Relaxed structures from a DFT study of the reaction O-H* + SiH3(NiPr2) → O-SiH2(NiPr2)* + H2 (first ligand exchange) on amorphous SiO2 with 4.1 OH per nm²

They can include metastable forms, forms that only their symmetry keeps from distorting, and reference structures, such as a clean host or a free molecule. Many lattices were held, and may come from another functional. Learned potentials proposed many of the starting structures, and made any amorphous part.

A slab (6 C, 29 H, 1 N, 60 O and 30 Si atoms), relaxed in r2SCAN+rVV10 with the first 34 atoms held:
126
Lattice="12.0481 0 0 -0.1842 12.0409 0 0 0 27.5" pbc="T T F"
H 6.495 8.504 6
H 1.397 2.37 6.221
H 5.891 4.253 6.189
H 11.44 11.547 6.235
O 0.269 11.591 6.618
O 0.771 2.226 6.933
O 8.161 3.645 7.092
H 10.633 4.226 7.212
Si 6.606 3.958 7.436
Si 6.571 8.685 7.449
Si 0.771 0.764 7.654
O 7.192 10.182 7.743
H 2.94 4.14 7.884
Si 9.444 3.98 8.027
O 5.941 2.668 8.148
O 7.549 7.546 8.092
O 5.076 8.57 8.086
O 2.237 0.405 8.21
O 6.488 5.182 8.481
O 9.145 0.083 8.704
O 11.695 0.874 8.784
O 9.067 5.368 8.81
O 3.884 10.753 8.875
O 9.703 2.679 8.951
Si 7.654 6.183 8.968
Si 7.948 10.878 9
Si 3.326 0.06 9.347
Si 10.2 1.178 9.301
Si 4.285 9.267 9.312
O 8.806 9.659 9.647
O 2.968 8.441 9.835
O 6.863 11.426 10.101
O 5.329 9.28 10.562
O 2.308 11.819 10.685
Si 3.013 4.296 9.332
O 2.996 5.891 9.468
O 4.471 1.167 9.663
Si 5.367 2.519 9.672
O 4.387 3.754 9.988
O 1.811 3.587 10.162
O 7.312 6.42 10.533
Si 2.85 7.023 10.581
O 6.528 2.631 10.817
O 10.356 1.09 10.901
Si 9.201 9.468 11.213
O 1.414 6.801 11.303
O 10.693 9.983 11.483
O 11.734 3.272 11.555
O 4.14 7.028 11.579
Si 1.301 3.31 11.678
O 9.002 7.954 11.707
Si 7.117 11.49 11.704
O 9.053 3.181 11.778
Si 10.459 2.355 11.917
Si 4.962 8.403 11.912
O 7.981 0.861 12.012
Si 7.62 2.431 12.006
Si 7.651 7.084 11.96
Si 2.018 0.285 12.142
O 8.19 10.361 12.107
O 1.962 1.919 12.231
O 0.337 11.792 12.357
O 6.412 8.011 12.488
O 1.681 4.573 12.655
O 5.879 11.338 12.737
Si 1.172 6.122 12.764
Si 11.459 10.555 12.784
O 3.968 9.256 12.852
O 7.915 6.043 13.161
O 11.697 6.17 13.341
O 0.296 9.304 13.297
O 2.769 11.619 13.266
O 10.736 1.809 13.405
O 7.159 2.731 13.53
O 1.968 7.147 13.758
O 10.413 11.176 13.88
Si 3.373 10.276 13.961
Si 1.181 8.453 14.364
Si 5.965 11.275 14.389
Si 10.338 0.655 14.457
H 3.813 3.527 14.526
H 8.016 10.388 14.498
H 5.291 4.491 14.696
Si 8.205 6.479 14.716
O 9.65 7.254 14.707
O 8.766 0.841 14.764
Si 11.141 6.661 14.812
Si 7.448 1.812 14.867
O 2.288 9.498 14.894
O 7.134 10.244 14.863
O 4.58 10.678 14.939
O 6.254 0.723 14.985
C 4.314 4.279 15.143
H 3.731 5.207 15.094
H 6.982 8.338 15.133
O 7.055 7.394 15.353
O 0.101 7.812 15.397
H 2.057 1.523 15.534
H 3.805 1.204 15.57
O 8.351 5.138 15.627
O 11.272 0.921 15.751
H 1.054 4.056 15.766
H 11.747 4.737 15.818
O 11.015 5.387 15.819
H 9.281 4.991 15.898
H 7.668 3.675 16.04
C 2.879 1.143 16.147
O 7.485 2.72 16.177
H 2.69 0.085 16.358
H 11.223 0.319 16.496
H 5.118 2.915 16.568
C 4.477 3.798 16.586
H 6.111 5.168 17.014
H 2.102 5.775 17.035
Si 1.803 4.325 17.06
N 3.202 3.377 17.205
C 3.004 1.935 17.447
C 5.16 4.853 17.449
H 4.532 5.745 17.536
H 5.06 1.351 17.878
H 2.046 1.856 17.982
H 0.835 3.995 18.132
C 4.079 1.356 18.361
H 5.343 4.464 18.453
H 3.835 0.32 18.614
H 4.152 1.934 19.285

A slab (6 C, 29 H, 1 N, 60 O and 30 Si atoms), relaxed in r2SCAN+rVV10 with the first 34 atoms held:
126
Lattice="12.0481 0 0 -0.1842 12.0409 0 0 0 27.5" pbc="T T F"
H 6.495 8.504 6
H 1.397 2.37 6.221
H 5.891 4.253 6.189
H 11.44 11.547 6.235
O 0.269 11.591 6.618
O 0.771 2.226 6.933
O 8.161 3.645 7.092
H 10.633 4.226 7.212
Si 6.606 3.958 7.436
Si 6.571 8.685 7.449
Si 0.771 0.764 7.654
O 7.192 10.182 7.743
H 2.94 4.14 7.884
Si 9.444 3.98 8.027
O 5.941 2.668 8.148
O 7.549 7.546 8.092
O 5.076 8.57 8.086
O 2.237 0.405 8.21
O 6.488 5.182 8.481
O 9.145 0.083 8.704
O 11.695 0.874 8.784
O 9.067 5.368 8.81
O 3.884 10.753 8.875
O 9.703 2.679 8.951
Si 7.654 6.183 8.968
Si 7.948 10.878 9
Si 3.326 0.06 9.347
Si 10.2 1.178 9.301
Si 4.285 9.267 9.312
O 8.806 9.659 9.647
O 2.968 8.441 9.835
O 6.863 11.426 10.101
O 5.329 9.28 10.562
O 2.308 11.819 10.685
Si 3.006 4.289 9.329
O 3.001 5.886 9.458
O 4.474 1.162 9.66
Si 5.363 2.516 9.669
O 4.376 3.744 9.991
O 1.792 3.575 10.14
O 7.332 6.42 10.54
Si 2.845 7.018 10.567
O 6.53 2.628 10.804
O 10.356 1.1 10.902
Si 9.204 9.482 11.214
O 1.394 6.792 11.265
O 10.689 10.013 11.492
O 11.74 3.275 11.596
O 4.132 7.024 11.572
Si 1.313 3.311 11.67
O 9.013 7.969 11.717
Si 7.108 11.493 11.705
O 9.042 3.186 11.771
Si 10.449 2.362 11.923
Si 4.964 8.394 11.908
O 7.963 0.866 12.04
Si 7.608 2.441 12.005
Si 7.671 7.086 11.967
Si 2.021 0.283 12.146
O 8.182 10.365 12.104
O 1.97 1.917 12.216
O 0.345 11.787 12.403
O 6.41 7.985 12.493
O 1.756 4.588 12.606
Si 1.205 6.122 12.737
O 5.865 11.32 12.724
O 3.976 9.254 12.847
Si 11.422 10.58 12.818
O 7.983 6.057 13.17
O 2.792 11.632 13.263
O 10.675 1.806 13.413
O 11.763 6.092 13.391
O 0.204 9.311 13.379
O 7.118 2.775 13.512
O 1.984 7.21 13.675
O 10.34 11.213 13.873
Si 3.384 10.28 13.951
Si 1.183 8.466 14.36
Si 5.955 11.281 14.377
Si 10.261 0.671 14.486
H 0.417 2.795 14.536
H 8.026 10.428 14.498
H 0.882 3.356 14.688
Si 8.31 6.437 14.728
O 8.715 0.965 14.837
O 9.788 7.119 14.79
O 6.195 0.741 14.935
Si 7.347 1.87 14.869
Si 11.289 6.551 14.898
O 2.285 9.518 14.874
O 7.145 10.279 14.863
O 4.583 10.667 14.943
H 7.081 8.304 15.148
H 3.027 2.825 15.261
O 7.191 7.372 15.394
O 0.215 7.746 15.449
O 8.407 5.059 15.602
H 3.625 4.969 15.657
O 11.192 0.743 15.805
H 9.308 4.876 15.906
O 11.337 5.286 15.899
H 2.592 6.375 15.913
H 7.52 3.711 16.062
H 3.354 1.366 16.201
O 7.237 2.781 16.177
C 3.184 2.444 16.273
H 11.053 1.475 16.415
C 3.309 5.708 16.394
H 1.13 2.177 16.709
H 4.101 2.885 16.672
H 4.183 6.303 16.676
C 1.974 2.698 17.169
Si 11.976 4.528 17.242
H 11.229 3.243 17.277
N 1.58 4.131 17.264
C 2.671 5.065 17.622
H 3.432 4.467 18.137
H 1.482 6.818 18.127
H 11.557 5.39 18.363
H 2.42 1.028 18.476
C 2.186 2.093 18.556
C 2.219 6.151 18.59
H 3.076 6.769 18.869
H 3.017 2.574 19.08
H 1.287 2.205 19.169
H 1.781 5.731 19.497

A slab (6 C, 29 H, 1 N, 60 O and 30 Si atoms), relaxed in r2SCAN+rVV10 with the first 34 atoms held:
126
Lattice="12.0481 0 0 -0.1842 12.0409 0 0 0 27.5" pbc="T T F"
H 6.495 8.504 6
H 1.397 2.37 6.221
H 5.891 4.253 6.189
H 11.44 11.547 6.235
O 0.269 11.591 6.618
O 0.771 2.226 6.933
O 8.161 3.645 7.092
H 10.633 4.226 7.212
Si 6.606 3.958 7.436
Si 6.571 8.685 7.449
Si 0.771 0.764 7.654
O 7.192 10.182 7.743
H 2.94 4.14 7.884
Si 9.444 3.98 8.027
O 5.941 2.668 8.148
O 7.549 7.546 8.092
O 5.076 8.57 8.086
O 2.237 0.405 8.21
O 6.488 5.182 8.481
O 9.145 0.083 8.704
O 11.695 0.874 8.784
O 9.067 5.368 8.81
O 3.884 10.753 8.875
O 9.703 2.679 8.951
Si 7.654 6.183 8.968
Si 7.948 10.878 9
Si 3.326 0.06 9.347
Si 10.2 1.178 9.301
Si 4.285 9.267 9.312
O 8.806 9.659 9.647
O 2.968 8.441 9.835
O 6.863 11.426 10.101
O 5.329 9.28 10.562
O 2.308 11.819 10.685
Si 3.014 4.291 9.329
O 3.009 5.888 9.458
O 4.473 1.164 9.662
Si 5.366 2.516 9.669
O 4.384 3.748 9.992
O 1.805 3.583 10.148
O 7.322 6.418 10.537
Si 2.847 7.019 10.568
O 6.533 2.627 10.805
O 10.348 1.089 10.903
Si 9.199 9.474 11.215
O 1.396 6.788 11.262
O 10.687 9.996 11.492
O 11.735 3.265 11.561
O 4.129 7.027 11.578
Si 1.303 3.306 11.667
O 9.003 7.961 11.716
Si 7.107 11.49 11.705
O 9.05 3.178 11.777
Si 10.455 2.352 11.922
Si 4.96 8.399 11.911
O 7.959 0.863 12.045
Si 7.613 2.439 12.005
Si 7.657 7.082 11.965
Si 2.017 0.283 12.144
O 8.182 10.363 12.105
O 1.965 1.918 12.223
O 0.337 11.791 12.375
O 6.406 7.994 12.491
O 1.698 4.579 12.629
Si 1.171 6.125 12.73
O 5.861 11.318 12.722
Si 11.431 10.577 12.804
O 3.973 9.251 12.858
O 7.94 6.047 13.169
O 11.712 6.131 13.346
O 2.775 11.618 13.262
O 10.72 1.816 13.416
O 0.231 9.318 13.358
O 7.134 2.779 13.514
O 1.962 7.181 13.694
O 10.364 11.22 13.865
H 4.533 5.271 13.961
Si 3.372 10.275 13.961
H 4.163 3.545 14.153
Si 1.172 8.455 14.364
Si 5.95 11.284 14.374
Si 10.289 0.678 14.48
H 8.016 10.418 14.496
C 4.402 4.467 14.693
Si 8.239 6.461 14.727
O 8.738 0.955 14.821
Si 11.194 6.602 14.837
O 9.702 7.192 14.751
O 6.216 0.746 14.928
Si 7.376 1.867 14.862
O 2.285 9.495 14.885
O 7.134 10.278 14.865
O 4.573 10.684 14.944
H 2.382 4.991 15.121
H 7.022 8.331 15.143
H 5.359 4.323 15.202
H 2.088 1.42 15.395
H 0.747 3.381 15.406
O 7.102 7.39 15.368
O 0.154 7.751 15.417
O 8.364 5.11 15.631
C 3.302 4.818 15.694
H 3.801 6.915 15.71
O 11.203 0.767 15.811
H 11.808 4.648 15.822
O 11.105 5.319 15.839
H 9.284 4.955 15.919
H 7.577 3.71 16.054
Si 1.737 2.608 16.222
O 7.306 2.773 16.176
C 3.625 6.113 16.432
H 10.869 1.24 16.576
H 4.581 1.495 16.628
N 2.99 3.704 16.606
H 4.535 6.019 17.031
H 2.802 6.407 17.091
H 4.943 3.852 17.316
H 1.058 2.121 17.45
C 4.304 1.852 17.621
C 4.015 3.35 17.612
H 3.435 1.281 17.97
H 5.131 1.63 18.302
C 3.619 3.834 19.005
H 3.442 4.911 19.013
H 2.7 3.337 19.331
H 4.405 3.606 19.731

A slab (6 C, 29 H, 1 N, 60 O and 30 Si atoms), relaxed in r2SCAN+rVV10 with the first 34 atoms held:
126
Lattice="12.0481 0 0 -0.1842 12.0409 0 0 0 27.5" pbc="T T F"
H 6.495 8.504 6
H 1.397 2.37 6.221
H 5.891 4.253 6.189
H 11.44 11.547 6.235
O 0.269 11.591 6.618
O 0.771 2.226 6.933
O 8.161 3.645 7.092
H 10.633 4.226 7.212
Si 6.606 3.958 7.436
Si 6.571 8.685 7.449
Si 0.771 0.764 7.654
O 7.192 10.182 7.743
H 2.94 4.14 7.884
Si 9.444 3.98 8.027
O 5.941 2.668 8.148
O 7.549 7.546 8.092
O 5.076 8.57 8.086
O 2.237 0.405 8.21
O 6.488 5.182 8.481
O 9.145 0.083 8.704
O 11.695 0.874 8.784
O 9.067 5.368 8.81
O 3.884 10.753 8.875
O 9.703 2.679 8.951
Si 7.654 6.183 8.968
Si 7.948 10.878 9
Si 3.326 0.06 9.347
Si 10.2 1.178 9.301
Si 4.285 9.267 9.312
O 8.806 9.659 9.647
O 2.968 8.441 9.835
O 6.863 11.426 10.101
O 5.329 9.28 10.562
O 2.308 11.819 10.685
Si 3.019 4.298 9.326
O 3.024 5.895 9.448
O 4.473 1.163 9.661
Si 5.366 2.515 9.67
O 4.384 3.747 9.992
O 1.804 3.605 10.148
O 7.325 6.416 10.54
Si 2.853 7.017 10.565
O 6.531 2.623 10.809
O 10.356 1.098 10.903
Si 9.196 9.475 11.216
O 1.404 6.774 11.262
O 11.728 3.289 11.545
O 10.681 10.003 11.502
O 4.133 7.026 11.575
Si 1.297 3.315 11.661
O 9.004 7.96 11.715
Si 7.108 11.493 11.705
O 9.044 3.185 11.771
Si 10.455 2.37 11.912
Si 4.96 8.399 11.909
O 7.974 0.862 12.032
Si 7.614 2.434 12.007
Si 7.657 7.083 11.969
Si 2.013 0.283 12.141
O 8.175 10.359 12.106
O 1.946 1.916 12.198
O 0.339 11.781 12.387
O 6.406 7.997 12.491
O 1.697 4.571 12.645
Si 1.179 6.122 12.736
O 5.863 11.335 12.726
O 3.97 9.257 12.849
Si 11.423 10.575 12.818
O 7.941 6.061 13.184
O 2.779 11.63 13.262
O 10.732 1.837 13.403
O 11.723 6.132 13.358
O 0.212 9.309 13.376
O 7.137 2.76 13.519
O 1.97 7.187 13.689
O 10.36 11.225 13.884
Si 3.377 10.283 13.953
H 3.803 5.062 14.137
H 5.127 6.204 14.336
Si 1.179 8.455 14.365
Si 5.955 11.29 14.379
Si 10.307 0.707 14.471
H 5.433 4.459 14.455
H 8.025 10.444 14.481
H 3.614 2.424 14.57
C 4.722 5.255 14.695
Si 8.249 6.486 14.738
O 8.75 0.941 14.813
O 9.726 7.185 14.751
H 1.941 1.94 14.941
Si 7.389 1.859 14.877
Si 11.214 6.597 14.852
O 2.283 9.51 14.876
O 7.148 10.281 14.852
O 4.581 10.676 14.939
O 6.228 0.739 14.956
H 7.083 8.402 15.135
C 2.884 2.291 15.373
H 2.357 4.356 15.411
O 7.147 7.462 15.372
O 0.179 7.745 15.433
O 8.332 5.143 15.655
O 11.269 0.955 15.75
O 11.113 5.324 15.862
H 3.265 1.511 16.041
H 9.232 4.961 15.977
C 2.678 3.596 16.137
H 7.535 3.72 16.064
O 7.322 2.772 16.18
H 11.889 4.852 16.184
C 4.48 5.331 16.201
H 2.607 6.44 16.202
H 4.049 7.464 16.178
H 11.177 0.395 16.523
C 3.628 6.54 16.586
H 0.639 3.073 16.685
N 3.929 4.076 16.736
H 5.46 5.462 16.677
C 1.553 3.449 17.164
H 1.359 4.396 17.68
H 3.57 6.639 17.674
H 1.809 2.714 17.935
H 4.541 1.938 18.164
Si 4.544 3.424 18.203
H 5.915 3.947 18.386
H 3.76 3.798 19.42

A slab (6 C, 29 H, 1 N, 60 O and 30 Si atoms), relaxed in r2SCAN+rVV10 with the first 34 atoms held:
126
Lattice="12.0481 0 0 -0.1842 12.0409 0 0 0 27.5" pbc="T T F"
H 6.495 8.504 6
H 1.397 2.37 6.221
H 5.891 4.253 6.189
H 11.44 11.547 6.235
O 0.269 11.591 6.618
O 0.771 2.226 6.933
O 8.161 3.645 7.092
H 10.633 4.226 7.212
Si 6.606 3.958 7.436
Si 6.571 8.685 7.449
Si 0.771 0.764 7.654
O 7.192 10.182 7.743
H 2.94 4.14 7.884
Si 9.444 3.98 8.027
O 5.941 2.668 8.148
O 7.549 7.546 8.092
O 5.076 8.57 8.086
O 2.237 0.405 8.21
O 6.488 5.182 8.481
O 9.145 0.083 8.704
O 11.695 0.874 8.784
O 9.067 5.368 8.81
O 3.884 10.753 8.875
O 9.703 2.679 8.951
Si 7.654 6.183 8.968
Si 7.948 10.878 9
Si 3.326 0.06 9.347
Si 10.2 1.178 9.301
Si 4.285 9.267 9.312
O 8.806 9.659 9.647
O 2.968 8.441 9.835
O 6.863 11.426 10.101
O 5.329 9.28 10.562
O 2.308 11.819 10.685
Si 3.017 4.294 9.328
O 3.013 5.891 9.457
O 4.473 1.164 9.661
Si 5.366 2.516 9.67
O 4.385 3.749 9.991
O 1.807 3.587 10.147
O 7.322 6.417 10.537
Si 2.85 7.019 10.569
O 6.532 2.626 10.807
O 10.356 1.094 10.902
Si 9.197 9.473 11.216
O 1.401 6.788 11.266
O 11.732 3.278 11.55
O 10.683 9.999 11.496
O 4.132 7.027 11.578
Si 1.301 3.309 11.664
O 9.005 7.959 11.714
Si 7.109 11.492 11.705
O 9.049 3.183 11.771
Si 10.457 2.363 11.913
Si 4.962 8.4 11.911
O 7.978 0.861 12.02
Si 7.617 2.432 12.001
Si 7.659 7.081 11.966
Si 2.015 0.283 12.144
O 8.176 10.357 12.107
O 1.956 1.918 12.218
O 0.338 11.786 12.376
O 6.409 7.994 12.491
O 1.696 4.577 12.632
Si 1.177 6.124 12.735
O 5.868 11.339 12.733
Si 11.434 10.571 12.808
O 3.976 9.257 12.855
O 7.944 6.047 13.17
O 11.715 6.136 13.345
O 2.774 11.622 13.264
O 10.728 1.827 13.405
O 0.234 9.309 13.354
O 7.139 2.749 13.514
O 1.969 7.176 13.7
O 10.374 11.212 13.881
Si 3.372 10.278 13.96
H 3.199 3.674 14.392
H 4.884 4.179 14.357
Si 1.177 8.45 14.363
Si 5.952 11.281 14.386
Si 10.3 0.689 14.463
H 8.005 10.398 14.474
Si 8.247 6.458 14.729
O 8.736 0.903 14.785
Si 11.2 6.596 14.839
O 9.71 7.19 14.753
Si 7.395 1.844 14.865
H 4.463 2.544 14.91
C 4.154 3.592 14.922
O 2.283 9.498 14.883
O 7.13 10.257 14.859
O 4.571 10.683 14.946
O 6.228 0.731 14.971
H 7.019 8.325 15.136
O 7.108 7.386 15.369
O 0.157 7.751 15.419
H 2.006 1.368 15.575
H 0.98 3.494 15.642
O 8.372 5.108 15.632
O 11.224 0.952 15.764
O 11.109 5.31 15.834
H 4.29 6.197 15.778
H 11.82 4.648 15.86
H 9.292 4.94 15.913
H 2.603 5.676 15.923
H 7.611 3.706 16.033
O 7.361 2.764 16.168
C 4.035 4.112 16.351
C 3.602 5.577 16.362
Si 1.753 2.52 16.485
H 11.073 0.451 16.568
H 5.03 4.04 16.805
N 3.123 3.283 17.161
H 3.56 5.968 17.38
H 0.907 2.078 17.616
H 4.38 0.918 17.709
H 5.614 2.178 17.827
C 4.728 1.761 18.313
C 3.628 2.811 18.464
H 4.941 4.482 18.944
H 2.772 2.33 18.957
H 5.031 1.379 19.293
C 4.075 3.961 19.361
H 3.269 4.686 19.499
H 4.366 3.576 20.342

A slab (6 C, 29 H, 1 N, 60 O and 30 Si atoms), relaxed in r2SCAN+rVV10 with the first 34 atoms held:
126
Lattice="12.0481 0 0 -0.1842 12.0409 0 0 0 27.5" pbc="T T F"
H 6.495 8.504 6
H 1.397 2.37 6.221
H 5.891 4.253 6.189
H 11.44 11.547 6.236
O 0.269 11.59 6.618
O 0.771 2.226 6.933
O 8.161 3.645 7.092
H 10.634 4.226 7.212
Si 6.606 3.958 7.436
Si 6.571 8.685 7.449
Si 0.771 0.764 7.654
O 7.192 10.182 7.744
H 2.94 4.14 7.884
Si 9.444 3.98 8.027
O 5.941 2.668 8.148
O 7.549 7.546 8.092
O 5.076 8.57 8.086
O 2.237 0.405 8.21
O 6.488 5.182 8.481
O 9.145 0.083 8.704
O 11.695 0.874 8.784
O 9.067 5.368 8.81
O 3.884 10.753 8.875
O 9.703 2.679 8.951
Si 7.654 6.183 8.968
Si 7.948 10.878 9
Si 3.326 0.06 9.346
Si 10.2 1.178 9.301
Si 4.285 9.267 9.312
O 8.806 9.659 9.647
O 2.968 8.441 9.835
O 6.863 11.426 10.101
O 5.329 9.28 10.562
O 2.308 11.819 10.685
Si 3.012 4.293 9.329
O 3.005 5.889 9.464
O 4.473 1.163 9.662
Si 5.366 2.516 9.67
O 4.381 3.746 9.992
O 1.8 3.584 10.144
O 7.318 6.419 10.535
Si 2.85 7.021 10.574
O 6.533 2.624 10.808
O 10.356 1.096 10.903
Si 9.199 9.47 11.213
O 1.405 6.795 11.281
O 10.689 9.991 11.484
O 11.732 3.277 11.569
O 4.134 7.028 11.58
Si 1.301 3.312 11.664
O 9.003 7.957 11.711
Si 7.112 11.49 11.705
O 9.047 3.179 11.784
Si 10.455 2.357 11.927
Si 4.964 8.4 11.911
O 7.972 0.861 12.035
Si 7.612 2.434 12.009
Si 7.658 7.079 11.965
Si 2.013 0.283 12.141
O 8.181 10.358 12.103
O 1.96 1.919 12.216
O 0.336 11.789 12.375
O 6.409 7.993 12.495
O 1.717 4.577 12.629
Si 1.187 6.122 12.747
O 5.87 11.33 12.73
O 3.973 9.262 12.847
Si 11.431 10.569 12.798
O 7.946 6.037 13.161
O 0.248 9.314 13.338
O 2.774 11.633 13.269
O 10.726 1.814 13.417
O 11.734 6.13 13.365
O 7.121 2.761 13.516
O 1.984 7.175 13.714
O 10.355 11.204 13.854
Si 3.381 10.285 13.954
Si 1.186 8.463 14.354
Si 5.963 11.282 14.383
Si 10.303 0.665 14.476
H 8.023 10.401 14.498
H 2.161 2.84 14.642
Si 8.282 6.436 14.715
O 9.731 7.188 14.716
O 8.755 0.963 14.822
Si 7.386 1.863 14.875
Si 11.222 6.599 14.862
O 2.293 9.506 14.88
O 7.139 10.262 14.862
O 4.581 10.683 14.941
O 6.233 0.734 14.96
H 7.043 8.283 15.148
H 0.528 3.197 15.215
O 7.143 7.348 15.385
O 0.173 7.777 15.42
C 1.566 3.062 15.529
H 2.055 5.147 15.51
H 4.131 3.811 15.604
O 8.45 5.076 15.597
O 11.244 0.692 15.787
H 9.364 4.956 15.923
O 11.173 5.355 15.891
H 7.604 3.71 16.052
H 1.63 2.179 16.175
O 7.297 2.786 16.174
C 2.13 4.3 16.211
H 11.207 1.448 16.383
C 3.61 4.097 16.522
H 11.966 5.122 16.491
H 4.087 5.005 16.894
H 3.76 3.294 17.25
H 2.264 6.505 17.312
N 1.28 4.681 17.386
H 11.568 2.733 17.667
H 11.925 7.023 17.774
C 1.739 5.926 18.084
Si 0.648 3.385 18.382
C 0.56 6.757 18.578
H 1.639 2.338 18.733
H 3.533 5.021 18.965
H 0.931 7.685 19.02
C 2.7 5.664 19.244
H 0.001 6.225 19.352
H 0.096 3.974 19.617
H 3.108 6.61 19.608
H 2.171 5.198 20.082

A slab (12 H, 60 O and 29 Si atoms), relaxed in r2SCAN+rVV10 with the first 34 atoms held:
101
Lattice="12.0481 0 0 -0.1842 12.0409 0 0 0 27.5" pbc="T T F"
H 6.495 8.504 6
H 1.397 2.37 6.221
H 5.891 4.253 6.189
H 11.44 11.547 6.236
O 0.269 11.59 6.618
O 0.771 2.226 6.933
O 8.161 3.645 7.092
H 10.634 4.226 7.212
Si 6.606 3.958 7.436
Si 6.571 8.685 7.449
Si 0.771 0.764 7.654
O 7.192 10.182 7.744
H 2.94 4.14 7.884
Si 9.444 3.98 8.027
O 5.941 2.668 8.148
O 7.549 7.546 8.092
O 5.076 8.57 8.086
O 2.237 0.405 8.21
O 6.488 5.182 8.481
O 9.145 0.083 8.704
O 11.695 0.874 8.784
O 9.067 5.368 8.81
O 3.884 10.753 8.875
O 9.703 2.679 8.951
Si 7.654 6.183 8.968
Si 7.948 10.878 9
Si 3.326 0.06 9.346
Si 10.2 1.178 9.301
Si 4.285 9.267 9.312
O 8.806 9.659 9.647
O 2.968 8.441 9.835
O 6.863 11.426 10.101
O 5.329 9.28 10.562
O 2.308 11.819 10.685
Si 3.017 4.295 9.329
O 3.014 5.892 9.454
O 4.472 1.164 9.661
Si 5.367 2.516 9.671
O 4.385 3.748 9.991
O 1.808 3.594 10.155
O 7.322 6.42 10.536
Si 2.855 7.018 10.569
O 6.531 2.625 10.81
O 10.354 1.094 10.903
Si 9.198 9.474 11.215
O 1.411 6.783 11.275
O 10.685 9.999 11.496
O 11.732 3.28 11.551
O 4.138 7.025 11.575
Si 1.301 3.31 11.67
O 9.005 7.96 11.714
Si 7.108 11.491 11.705
O 9.045 3.182 11.774
Si 10.455 2.364 11.914
Si 4.962 8.4 11.911
O 7.968 0.862 12.033
Si 7.612 2.435 12.01
Si 7.658 7.084 11.965
Si 2.015 0.281 12.143
O 8.181 10.361 12.106
O 1.951 1.915 12.219
O 0.339 11.781 12.38
O 6.41 7.999 12.491
O 1.697 4.57 12.65
Si 1.185 6.12 12.742
O 5.865 11.322 12.725
O 3.964 9.253 12.847
Si 11.429 10.571 12.811
O 7.944 6.048 13.167
O 11.719 6.138 13.346
O 2.774 11.625 13.268
O 10.731 1.83 13.405
O 0.227 9.306 13.358
O 7.136 2.762 13.522
O 1.972 7.172 13.714
O 10.368 11.218 13.881
Si 3.374 10.277 13.956
Si 1.177 8.453 14.364
Si 5.956 11.28 14.379
Si 10.304 0.698 14.469
H 8.017 10.414 14.474
Si 8.24 6.456 14.727
O 8.745 0.928 14.805
Si 11.2 6.605 14.834
O 9.707 7.183 14.752
O 6.224 0.733 14.947
Si 7.387 1.852 14.874
O 2.28 9.504 14.881
O 7.142 10.269 14.858
O 4.579 10.671 14.938
H 7.03 8.333 15.13
O 7.113 7.395 15.366
O 0.158 7.753 15.422
O 8.355 5.103 15.625
O 11.256 0.944 15.757
O 11.111 5.318 15.836
H 11.857 4.722 15.946
H 9.264 4.924 15.924
H 7.553 3.7 16.066
O 7.327 2.754 16.185
H 11.084 0.443 16.557

A slab (6 C, 27 H, 1 N, 60 O and 30 Si atoms), relaxed in r2SCAN+rVV10 with the first 34 atoms held:
124
Lattice="12.0481 0 0 -0.1842 12.0409 0 0 0 27.5" pbc="T T F"
H 6.495 8.504 6
H 1.397 2.37 6.221
H 5.891 4.253 6.189
H 11.44 11.547 6.235
O 0.269 11.591 6.618
O 0.771 2.226 6.933
O 8.161 3.645 7.092
H 10.633 4.226 7.212
Si 6.606 3.958 7.436
Si 6.571 8.685 7.449
Si 0.771 0.764 7.654
O 7.192 10.182 7.743
H 2.94 4.14 7.884
Si 9.444 3.98 8.027
O 5.941 2.668 8.148
O 7.549 7.546 8.092
O 5.076 8.57 8.086
O 2.237 0.405 8.21
O 6.488 5.182 8.481
O 9.145 0.083 8.704
O 11.695 0.874 8.784
O 9.067 5.368 8.81
O 3.884 10.753 8.875
O 9.703 2.679 8.951
Si 7.654 6.183 8.968
Si 7.948 10.878 9
Si 3.326 0.06 9.347
Si 10.2 1.178 9.301
Si 4.285 9.267 9.312
O 8.806 9.659 9.647
O 2.968 8.441 9.835
O 6.863 11.426 10.101
O 5.329 9.28 10.562
O 2.308 11.819 10.685
Si 3.006 4.293 9.331
O 2.994 5.888 9.473
O 4.473 1.164 9.661
Si 5.364 2.517 9.671
O 4.377 3.747 9.991
O 1.795 3.582 10.149
O 7.328 6.419 10.539
Si 2.846 7.024 10.581
O 6.527 2.629 10.814
O 10.348 1.085 10.9
Si 9.206 9.475 11.212
O 1.405 6.808 11.298
O 10.697 9.996 11.474
O 11.729 3.262 11.58
O 4.134 7.03 11.582
Si 1.298 3.312 11.671
O 9.009 7.963 11.718
Si 7.112 11.489 11.703
O 9.047 3.177 11.774
Si 10.448 2.342 11.924
Si 4.964 8.402 11.912
O 7.963 0.862 12.039
Si 7.612 2.436 12.01
Si 7.664 7.084 11.968
Si 2.019 0.289 12.142
O 8.19 10.364 12.104
O 1.968 1.925 12.224
O 0.337 11.803 12.372
O 6.411 7.996 12.492
O 1.704 4.584 12.629
O 5.87 11.315 12.724
Si 1.187 6.13 12.762
Si 11.448 10.569 12.785
O 3.972 9.262 12.85
O 7.957 6.053 13.174
O 0.288 9.319 13.297
O 2.781 11.639 13.267
O 10.694 1.774 13.403
O 11.726 6.145 13.377
O 7.143 2.764 13.526
O 1.979 7.177 13.736
O 10.372 11.176 13.86
Si 3.383 10.29 13.956
H 4.601 3.462 14.439
Si 1.192 8.48 14.355
Si 5.966 11.275 14.376
Si 10.299 0.634 14.478
H 3.759 5.016 14.539
H 8.023 10.388 14.469
H 2.229 3.056 14.656
H 0.073 3.279 14.743
Si 8.262 6.46 14.731
O 8.751 0.926 14.828
O 9.726 7.177 14.78
O 6.23 0.732 14.939
Si 7.396 1.848 14.874
Si 11.234 6.632 14.872
O 2.296 9.52 14.886
O 7.147 10.26 14.856
O 4.586 10.682 14.941
C 4.016 4.112 15.096
H 7.046 8.332 15.151
O 7.129 7.391 15.375
O 0.139 7.844 15.41
C 2.768 3.366 15.556
O 8.383 5.095 15.621
H 3.78 1.461 15.726
O 11.237 0.688 15.792
H 4.66 4.389 15.936
O 11.295 5.387 15.907
Si 0.166 4.001 16.022
H 7.56 3.698 16.056
H 9.246 5.005 16.052
O 7.32 2.757 16.184
C 3.129 2.099 16.329
N 1.822 4.231 16.312
H 3.376 6.459 16.335
H 11.119 1.416 16.411
H 2.23 1.53 16.587
H 1.822 6.947 17.034
H 11.45 3.261 17.072
C 2.732 6.368 17.211
H 3.671 2.327 17.252
C 2.378 4.912 17.501
H 3.299 4.38 17.768
H 3.253 6.811 18.065
H 0.483 5.324 18.485
C 1.435 4.818 18.693
H 1.225 3.78 18.96
H 1.874 5.316 19.561
